Relaxed structures from a DFT study of one Fe atom on free-standing monolayer 1H-MoS2 with two neighbouring S vacancies in the upper face

They can include metastable forms and reference structures, such as a clean host or a free molecule. Learned potentials proposed many of the starting structures, and made any amorphous part.

A slab (FeMo27S52), relaxed in r2SCAN+rVV10:
80
Lattice="14.2758 8.2421 0 -14.2758 8.2421 0 0 0 17" pbc="T T F"
Fe 0.841 2.3 6.283
S -0.937 1.339 7.309
S 0.804 4.207 7.391
S -11.779 9.561 7.35
S 0.764 15.076 7.361
S -2.437 4.158 7.462
S -10.267 6.845 7.462
S -0.813 6.906 7.54
S 10.258 9.628 7.501
S 2.365 12.332 7.499
S -0.78 12.355 7.522
S -2.361 15.118 7.47
S -5.574 4.126 7.561
S 3.991 4.112 7.567
S -7.134 6.882 7.576
S -3.986 6.901 7.574
S 2.395 6.873 7.57
S 5.562 6.862 7.607
S 8.735 6.871 7.588
S -8.706 9.631 7.585
S -5.552 9.638 7.611
S -2.387 9.639 7.588
S 0.788 9.614 7.57
S 3.967 9.601 7.584
S 7.13 9.602 7.585
S 5.566 12.339 7.554
S -7.124 12.369 7.614
S -3.955 12.377 7.593
Mo 0.728 2.155 8.866
Mo -11.951 7.712 8.903
Mo 13.555 7.841 8.891
Mo -2.377 2.303 8.957
Mo -0.831 5.01 9.021
Mo 0.814 13.347 8.999
Mo 3.926 2.269 9.097
Mo -7.149 5.042 9.122
Mo -3.974 5.04 9.094
Mo 2.382 4.999 9.085
Mo -8.755 7.783 9.104
Mo -5.561 7.794 9.15
Mo -2.383 7.794 9.127
Mo 0.788 7.772 9.114
Mo 3.962 7.777 9.148
Mo 10.374 7.821 9.079
Mo 2.37 10.539 9.116
Mo 5.549 10.528 9.136
Mo 8.728 10.536 9.115
Mo -0.781 10.551 9.125
Mo -2.317 13.325 9.089
Mo 3.943 13.28 9.054
Mo 5.548 5.026 9.155
Mo 8.75 5.055 9.158
Mo 7.155 7.786 9.154
Mo -7.144 10.537 9.166
Mo -3.953 10.554 9.159
S 0.718 3.93 10.493
S -12.145 9.454 10.516
S -2.342 4.052 10.589
S -0.795 6.808 10.639
S -10.454 6.87 10.58
S 12.127 7.007 10.572
S 10.424 9.64 10.617
S 2.34 12.45 10.615
S -0.716 12.468 10.628
S -5.547 4.126 10.669
S 3.914 4.075 10.674
S 7.146 4.132 10.717
S 2.353 6.819 10.672
S -7.178 6.871 10.683
S -3.96 6.855 10.683
S 5.553 6.865 10.71
S 8.802 6.907 10.683
S -8.788 9.598 10.682
S -5.548 9.625 10.716
S -2.357 9.63 10.696
S 0.794 9.612 10.676
S 3.949 9.628 10.692
S 7.154 9.627 10.696
S -3.898 12.418 10.688
S 5.513 12.386 10.658

A slab (FeMo27S52), relaxed in r2SCAN+rVV10:
80
Lattice="14.2758 8.2421 0 -14.2758 8.2421 0 0 0 17" pbc="T T F"
Fe 11.855 8.685 6.376
S -0.725 1.468 7.186
S 0.806 15.063 7.248
S -2.408 4.202 7.34
S -11.846 9.615 7.34
S 10.182 9.683 7.299
S -2.333 14.991 7.278
S -5.588 4.161 7.443
S 0.834 4.151 7.381
S 8.705 6.846 7.446
S -10.29 6.875 7.385
S -0.762 12.315 7.421
S 2.366 12.329 7.406
S 3.978 4.106 7.497
S 5.543 6.85 7.506
S -7.146 6.893 7.483
S -3.982 6.904 7.478
S -0.792 6.9 7.458
S 2.39 6.867 7.489
S -8.725 9.63 7.5
S -5.562 9.625 7.517
S -2.382 9.62 7.497
S 0.792 9.602 7.486
S 3.952 9.599 7.489
S 7.091 9.607 7.46
S -3.964 12.336 7.48
S -7.141 12.354 7.513
S 5.55 12.353 7.453
Mo 13.573 7.845 8.72
Mo 0.776 2.211 8.814
Mo -2.375 2.319 8.775
Mo -11.974 7.732 8.843
Mo -0.798 5.012 8.941
Mo 10.365 7.808 8.895
Mo 0.816 13.338 8.9
Mo -7.157 5.049 9.018
Mo -3.968 5.038 8.985
Mo 2.373 5.014 9.018
Mo -8.759 7.787 9.021
Mo -2.379 7.783 9.038
Mo 0.794 7.774 9.039
Mo 7.15 7.785 9.028
Mo -10.357 10.496 9.024
Mo -0.777 10.536 9.036
Mo 2.368 10.539 9.028
Mo 5.537 10.533 9.029
Mo 8.698 10.554 8.975
Mo -5.528 13.286 9.037
Mo -2.314 13.279 8.972
Mo 3.935 13.289 8.962
Mo 5.548 5.023 9.068
Mo -5.564 7.787 9.057
Mo 3.962 7.778 9.059
Mo -7.149 10.531 9.074
Mo -3.957 10.537 9.06
S 12.123 7.009 10.381
S 10.424 9.633 10.418
S -2.337 4.016 10.464
S 0.732 3.973 10.464
S -10.458 6.872 10.496
S 8.822 6.916 10.532
S -12.14 9.455 10.477
S -0.718 12.461 10.53
S 2.337 12.454 10.524
S -5.547 4.119 10.552
S 3.923 4.079 10.598
S 7.158 4.134 10.617
S -3.96 6.838 10.586
S -0.793 6.806 10.559
S 2.364 6.834 10.6
S -7.179 6.865 10.592
S 5.569 6.873 10.608
S -8.782 9.597 10.603
S -5.55 9.616 10.624
S -2.361 9.619 10.605
S 0.796 9.615 10.597
S 3.954 9.633 10.599
S 7.157 9.628 10.572
S -3.901 12.411 10.578
S 5.51 12.388 10.557

A slab (FeMo27S52), relaxed in r2SCAN+rVV10:
80
Lattice="14.2758 8.2421 0 -14.2758 8.2421 0 0 0 17" pbc="T T F"
Fe 0.798 0.46 6.344
S -0.903 1.406 7.267
S 2.494 1.438 7.296
S 0.766 14.998 7.268
S -2.427 4.135 7.438
S 0.807 4.157 7.393
S -10.271 6.861 7.393
S 11.887 6.862 7.363
S 10.269 9.634 7.449
S 2.368 12.313 7.438
S -5.567 4.123 7.517
S 3.998 4.141 7.512
S 7.15 4.127 7.548
S -7.128 6.874 7.518
S -3.978 6.88 7.529
S -0.803 6.885 7.499
S 2.39 6.873 7.518
S 5.561 6.868 7.549
S 8.722 6.868 7.521
S -8.689 9.633 7.512
S -5.546 9.623 7.549
S -2.387 9.613 7.531
S 0.788 9.6 7.517
S 3.969 9.597 7.529
S 7.132 9.609 7.531
S -0.797 12.318 7.45
S 5.562 12.345 7.499
S -3.966 12.361 7.521
Mo 0.769 2.234 8.805
Mo -11.954 7.788 8.806
Mo 13.488 7.787 8.79
Mo -2.366 2.263 8.926
Mo 0.778 13.303 8.927
Mo 3.956 2.283 9.029
Mo -0.802 4.998 8.99
Mo 2.368 5.011 9.035
Mo -8.751 7.786 9.035
Mo 10.368 7.806 9.01
Mo -2.331 13.317 9.01
Mo 3.928 13.289 8.99
Mo -7.151 5.04 9.069
Mo -3.97 5.028 9.059
Mo 5.556 5.035 9.099
Mo 8.747 5.049 9.09
Mo -5.558 7.785 9.095
Mo -2.381 7.778 9.08
Mo 0.79 7.769 9.069
Mo 3.964 7.777 9.095
Mo 7.154 7.788 9.095
Mo -7.136 10.534 9.099
Mo -3.953 10.543 9.096
Mo -0.788 10.537 9.067
Mo 2.37 10.531 9.059
Mo 5.546 10.532 9.08
Mo 8.732 10.533 9.067
S 2.169 1.251 10.447
S -2.332 4.03 10.547
S 0.736 3.955 10.487
S -10.48 6.9 10.488
S 12.108 6.99 10.512
S 2.325 12.448 10.547
S -5.553 4.12 10.624
S 3.926 4.085 10.616
S -3.96 6.847 10.638
S -0.792 6.804 10.598
S 2.36 6.824 10.625
S -7.185 6.872 10.625
S 8.801 6.9 10.618
S -8.773 9.598 10.616
S -2.361 9.621 10.641
S 0.793 9.614 10.625
S 3.951 9.629 10.638
S 7.152 9.628 10.641
S 10.42 9.611 10.567
S -3.899 12.413 10.618
S 5.497 12.395 10.598
S -0.741 12.459 10.568
S 7.153 4.129 10.654
S 5.559 6.869 10.655
S -5.546 9.621 10.656

A slab (FeMo27S52), relaxed in r2SCAN+rVV10:
80
Lattice="14.2758 8.2421 0 -14.2758 8.2421 0 0 0 17" pbc="T T F"
S -2.532 14.966 6.799
S 0.898 14.987 6.764
S 0.797 4.241 6.916
S -11.842 9.606 6.945
S -0.823 12.268 6.921
S 2.429 12.271 6.925
S -2.4 4.136 7.021
S -10.289 6.871 6.982
S -0.813 6.889 7.044
S 2.417 6.895 7.044
S -2.416 9.588 7.05
S 0.801 9.587 7.019
S 10.301 9.63 7.024
S -4.035 12.29 7.027
S -5.556 4.12 7.09
S 3.998 4.095 7.082
S 5.58 6.844 7.104
S -7.159 6.871 7.095
S -4.001 6.869 7.086
S 8.721 6.861 7.079
S -8.75 9.636 7.108
S -5.597 9.595 7.11
S 4.006 9.586 7.057
S 7.156 9.599 7.091
S -7.149 12.34 7.114
S 5.58 12.339 7.051
S -0.783 1.166 7.327
Fe -0.779 15.443 8.074
Mo 0.91 2.409 8.421
Mo -11.974 7.731 8.439
Mo 0.839 13.245 8.369
Mo -2.391 13.227 8.478
Mo 3.937 13.269 8.542
Mo -2.412 2.316 8.573
Mo 3.898 2.265 8.63
Mo -7.154 5.032 8.636
Mo -3.963 5.039 8.63
Mo -0.793 5.034 8.564
Mo 2.392 5.058 8.575
Mo -8.783 7.782 8.625
Mo -2.396 7.782 8.621
Mo 0.802 7.782 8.592
Mo 3.984 7.781 8.634
Mo 10.361 7.81 8.554
Mo -3.98 10.512 8.632
Mo -0.789 10.51 8.558
Mo 2.389 10.516 8.571
Mo 5.559 10.522 8.628
Mo 8.743 10.523 8.636
Mo -5.535 13.263 8.635
Mo 5.554 5.02 8.669
Mo -5.579 7.773 8.662
Mo 7.163 7.773 8.654
Mo -7.163 10.52 8.682
Mo -0.428 0.644 9.615
S -2.057 15.171 9.931
S -0.729 12.427 10.026
S 0.795 4.098 10.088
S -10.473 6.845 10.085
S -0.785 6.853 10.141
S 0.795 9.623 10.133
S -3.901 12.375 10.146
S 2.315 12.42 10.063
S -5.55 4.119 10.188
S -2.332 4.092 10.165
S 3.911 4.099 10.179
S -7.199 6.861 10.2
S -3.964 6.859 10.199
S 2.376 6.864 10.163
S 5.565 6.866 10.21
S 8.821 6.877 10.165
S -12.358 9.34 10.236
S -8.809 9.594 10.203
S -5.557 9.605 10.219
S -2.354 9.624 10.164
S 3.954 9.629 10.173
S 7.155 9.616 10.199
S 10.392 9.588 10.177
S -7.122 12.364 10.223
S 5.5 12.374 10.156

A slab (FeMo27S52), relaxed in r2SCAN+rVV10:
80
Lattice="14.2758 8.2421 0 -14.2758 8.2421 0 0 0 17" pbc="T T F"
S 1.296 14.935 6.59
S 11.653 6.823 7.034
S -11.798 9.644 6.965
S -0.841 12.326 7.021
S 2.485 12.261 7.018
S 0.807 4.129 7.099
S 4.022 4.143 7.133
S -10.179 6.894 7.065
S 0.802 9.59 7.148
S -8.667 9.659 7.141
S -0.728 1.28 7.201
S -5.536 4.139 7.219
S -2.378 4.118 7.166
S 7.157 4.137 7.222
S -0.791 6.849 7.194
S -7.097 6.888 7.202
S -3.955 6.873 7.216
S 2.398 6.876 7.182
S 5.566 6.874 7.226
S 8.686 6.892 7.228
S -5.536 9.62 7.218
S -2.383 9.599 7.183
S 4.005 9.59 7.187
S 7.144 9.622 7.229
S 10.264 9.64 7.172
S -4.002 12.348 7.175
S 5.615 12.352 7.165
Fe -0.59 15.459 7.356
Mo -11.988 7.819 8.431
Mo 0.865 13.303 8.378
Mo 0.992 2.229 8.558
Mo 3.95 2.308 8.625
Mo -2.383 13.312 8.646
Mo 3.979 13.299 8.633
Mo -2.407 2.231 8.668
Mo -0.765 4.981 8.719
Mo 2.386 5.005 8.695
Mo -8.726 7.829 8.698
Mo 0.802 7.777 8.73
Mo 2.391 10.534 8.685
Mo -0.769 10.558 8.673
Mo -3.943 5.038 8.762
Mo 5.557 5.033 8.769
Mo -7.132 5.058 8.757
Mo 8.74 5.051 8.774
Mo -5.534 7.794 8.779
Mo -2.36 7.782 8.758
Mo 3.968 7.782 8.764
Mo 7.128 7.796 8.797
Mo 10.282 7.84 8.762
Mo -7.125 10.547 8.765
Mo -3.944 10.544 8.757
Mo 5.554 10.548 8.759
Mo 8.728 10.555 8.778
Mo 13.427 8.322 9.272
S -10.48 6.953 10.103
S -0.666 12.524 10.108
S 2.317 12.488 10.122
S 0.841 3.966 10.214
S -8.814 9.638 10.249
S -2.321 4.024 10.27
S 3.91 4.054 10.262
S 7.15 4.127 10.33
S -5.545 4.154 10.325
S -0.764 6.825 10.286
S 2.37 6.83 10.285
S -7.177 6.903 10.304
S -3.934 6.868 10.33
S 5.533 6.862 10.338
S 8.733 6.888 10.339
S -5.532 9.632 10.326
S 3.939 9.647 10.296
S 7.132 9.647 10.34
S 10.357 9.638 10.336
S -2.318 9.654 10.286
S 0.798 9.651 10.254
S -3.891 12.397 10.284
S 5.505 12.416 10.277
S 11.924 6.907 10.356
S -13.191 8.755 10.41

A slab (FeMo27S52), relaxed in r2SCAN+rVV10:
80
Lattice="14.2758 8.2421 0 -14.2758 8.2421 0 0 0 17" pbc="T T F"
S -0.826 1.431 6.778
S 0.81 15.066 6.794
S 2.368 1.411 6.944
S -2.406 4.17 6.944
S -10.259 6.845 6.941
S 11.853 6.853 6.889
S -5.558 4.121 7.035
S 0.806 4.117 6.991
S -0.792 6.898 7.041
S 10.28 9.614 6.964
S 2.383 12.334 6.992
S 5.575 12.331 7.033
S -0.784 12.353 7
S 3.968 4.092 7.11
S 7.131 4.124 7.118
S 2.389 6.848 7.086
S 5.555 6.843 7.116
S -7.13 6.883 7.057
S -3.975 6.901 7.056
S 8.73 6.868 7.081
S -8.748 9.642 7.09
S -5.565 9.641 7.1
S -2.383 9.638 7.074
S 0.795 9.61 7.063
S 3.968 9.587 7.079
S 7.136 9.588 7.068
S -3.967 12.372 7.077
Mo 13.545 7.841 8.251
Mo 0.679 2.205 8.447
Mo -2.347 2.306 8.41
Mo -11.945 7.75 8.39
Mo -0.803 5.016 8.539
Mo 0.802 13.346 8.49
Mo 3.958 13.275 8.539
Mo -7.138 5.035 8.597
Mo -3.96 5.037 8.574
Mo 2.357 4.994 8.624
Mo 8.746 5.051 8.649
Mo -8.751 7.781 8.59
Mo -5.556 7.792 8.631
Mo -2.377 7.794 8.615
Mo 0.791 7.778 8.621
Mo 7.158 7.781 8.649
Mo 10.391 7.816 8.556
Mo -10.383 10.483 8.632
Mo 2.375 10.541 8.606
Mo 5.559 10.522 8.62
Mo 8.745 10.529 8.585
Mo -3.955 10.553 8.643
Mo -0.778 10.557 8.611
Mo -2.315 13.327 8.559
Mo 5.541 5.017 8.679
Mo 3.961 7.769 8.654
Mo -7.156 10.533 8.665
S -2.078 15.259 10.04
S -2.339 4.04 10.072
S 0.703 3.979 10.082
S -5.534 4.117 10.142
S -0.798 6.824 10.144
S -10.432 6.866 10.054
S -12.235 9.397 10.117
S 10.451 9.643 10.076
S 2.348 12.448 10.099
S 5.531 12.38 10.139
S -0.727 12.471 10.116
S 3.909 4.065 10.203
S -3.956 6.85 10.164
S 2.353 6.832 10.189
S -7.168 6.863 10.161
S 5.559 6.869 10.216
S 8.819 6.91 10.167
S -8.785 9.58 10.185
S -5.546 9.619 10.201
S -2.357 9.633 10.18
S 0.796 9.627 10.17
S 3.958 9.632 10.183
S 7.172 9.63 10.178
S -7.123 12.367 10.222
S -3.891 12.421 10.166
Fe 0.606 15.586 10.207

A slab (FeMo27S52), relaxed in r2SCAN+rVV10:
80
Lattice="14.2758 8.2421 0 -14.2758 8.2421 0 0 0 17" pbc="T T F"
S -0.827 1.411 6.794
S 0.824 15.054 6.778
S 0.796 4.179 6.938
S -11.873 9.589 6.941
S 2.407 12.317 6.944
S -2.415 15.083 6.89
S -2.406 4.142 6.99
S -10.311 6.883 6.992
S -0.812 6.907 7.032
S 0.788 9.613 7.034
S 10.303 9.63 6.999
S -0.812 12.34 6.963
S 5.575 12.352 7.042
S -5.558 4.127 7.063
S 3.974 4.09 7.089
S 5.565 6.847 7.099
S -7.154 6.888 7.086
S -3.992 6.888 7.078
S 2.394 6.871 7.056
S 8.729 6.865 7.076
S -8.75 9.634 7.109
S -5.575 9.633 7.115
S -2.407 9.63 7.067
S 3.987 9.594 7.056
S 7.152 9.604 7.075
S -7.141 12.358 7.118
S -3.966 12.371 7.08
Mo -0.714 16.054 8.252
Mo 0.736 2.267 8.387
Mo -12.031 7.732 8.446
Mo 0.82 13.299 8.41
Mo -2.319 2.267 8.489
Mo -0.803 5.034 8.537
Mo 3.939 13.283 8.54
Mo 3.884 2.252 8.631
Mo -7.147 5.04 8.621
Mo -3.962 5.031 8.605
Mo 2.36 5.017 8.589
Mo 8.745 5.05 8.649
Mo -8.775 7.789 8.623
Mo -2.387 7.797 8.618
Mo 0.789 7.787 8.595
Mo 3.967 7.778 8.631
Mo 7.159 7.784 8.643
Mo 10.383 7.817 8.559
Mo 2.38 10.537 8.574
Mo 5.559 10.531 8.616
Mo 8.752 10.534 8.611
Mo -3.961 10.553 8.648
Mo -0.788 10.552 8.585
Mo -2.315 13.335 8.555
Mo 5.541 5.022 8.665
Mo -5.569 7.79 8.653
Mo -7.163 10.534 8.678
S 12.174 7.057 10.04
S 2.016 1.193 10.115
S 0.727 4.019 10.052
S -2.323 4.054 10.098
S -0.792 6.844 10.137
S -10.482 6.865 10.08
S 0.796 9.634 10.141
S 10.435 9.621 10.116
S 2.327 12.439 10.073
S 5.509 12.383 10.145
S -0.703 12.472 10.076
Fe -0.482 0.984 10.207
S -5.543 4.12 10.17
S 3.901 4.088 10.184
S 7.146 4.134 10.222
S 2.357 6.847 10.16
S -7.185 6.866 10.189
S -3.958 6.856 10.182
S 5.555 6.873 10.201
S 8.809 6.906 10.166
S -8.803 9.598 10.202
S -5.551 9.624 10.215
S -2.353 9.64 10.177
S 3.951 9.635 10.164
S 7.162 9.629 10.18
S -3.885 12.427 10.167

A slab (FeMo27S52), relaxed in r2SCAN+rVV10:
80
Lattice="14.2758 8.2421 0 -14.2758 8.2421 0 0 0 17" pbc="T T F"
Fe 13.457 7.774 6.218
S -0.819 1.393 7.478
S -10.265 6.88 7.546
S -11.836 9.626 7.492
S 0.786 15.105 7.508
S -5.552 4.133 7.63
S 0.823 4.129 7.557
S -2.396 4.153 7.558
S -7.115 6.886 7.642
S -3.959 6.892 7.647
S -0.783 6.881 7.63
S 2.397 6.867 7.648
S 11.94 6.903 7.576
S 0.802 9.612 7.649
S 7.135 9.61 7.647
S 10.279 9.628 7.568
S 2.374 12.341 7.579
S -0.767 12.358 7.603
S 5.569 12.356 7.622
S 3.992 4.118 7.65
S 5.563 6.863 7.673
S 8.735 6.874 7.653
S -8.699 9.635 7.65
S -5.535 9.635 7.674
S -2.367 9.628 7.66
S 3.972 9.605 7.654
S -7.117 12.372 7.677
S -3.939 12.377 7.662
Mo 0.805 2.186 8.989
Mo -2.38 2.278 9.044
Mo -11.923 7.779 9.01
Mo -0.787 5 9.131
Mo 13.564 7.869 9.086
Mo 0.816 13.331 9.09
Mo 3.948 13.299 9.13
Mo -7.134 5.047 9.187
Mo -3.952 5.037 9.174
Mo 2.381 5.01 9.176
Mo 5.561 5.03 9.227
Mo 8.758 5.056 9.222
Mo -8.73 7.791 9.175
Mo -5.54 7.793 9.216
Mo -2.362 7.786 9.204
Mo 0.804 7.775 9.199
Mo 3.97 7.78 9.219
Mo 7.157 7.791 9.217
Mo 10.362 7.828 9.156
Mo -10.334 10.506 9.173
Mo -7.128 10.539 9.228
Mo 2.382 10.546 9.192
Mo 5.556 10.537 9.2
Mo 8.739 10.538 9.178
Mo -3.939 10.552 9.224
Mo -0.768 10.55 9.2
Mo -2.306 13.318 9.17
S 0.755 3.962 10.636
S -2.332 4.039 10.676
S -5.537 4.126 10.736
S -0.777 6.815 10.729
S -10.421 6.887 10.66
S 12.087 6.994 10.682
S -12.083 9.479 10.661
S 10.41 9.637 10.701
S 5.525 12.395 10.723
S -0.712 12.457 10.714
S 2.358 12.453 10.697
S 3.936 4.082 10.752
S 2.372 6.833 10.757
S -7.155 6.873 10.751
S -3.944 6.853 10.756
S 5.564 6.871 10.778
S 8.792 6.905 10.752
S -8.758 9.604 10.752
S -5.533 9.625 10.78
S -2.346 9.627 10.767
S 0.808 9.62 10.755
S 3.965 9.634 10.761
S 7.161 9.634 10.757
S -7.115 12.374 10.782
S -3.895 12.412 10.758
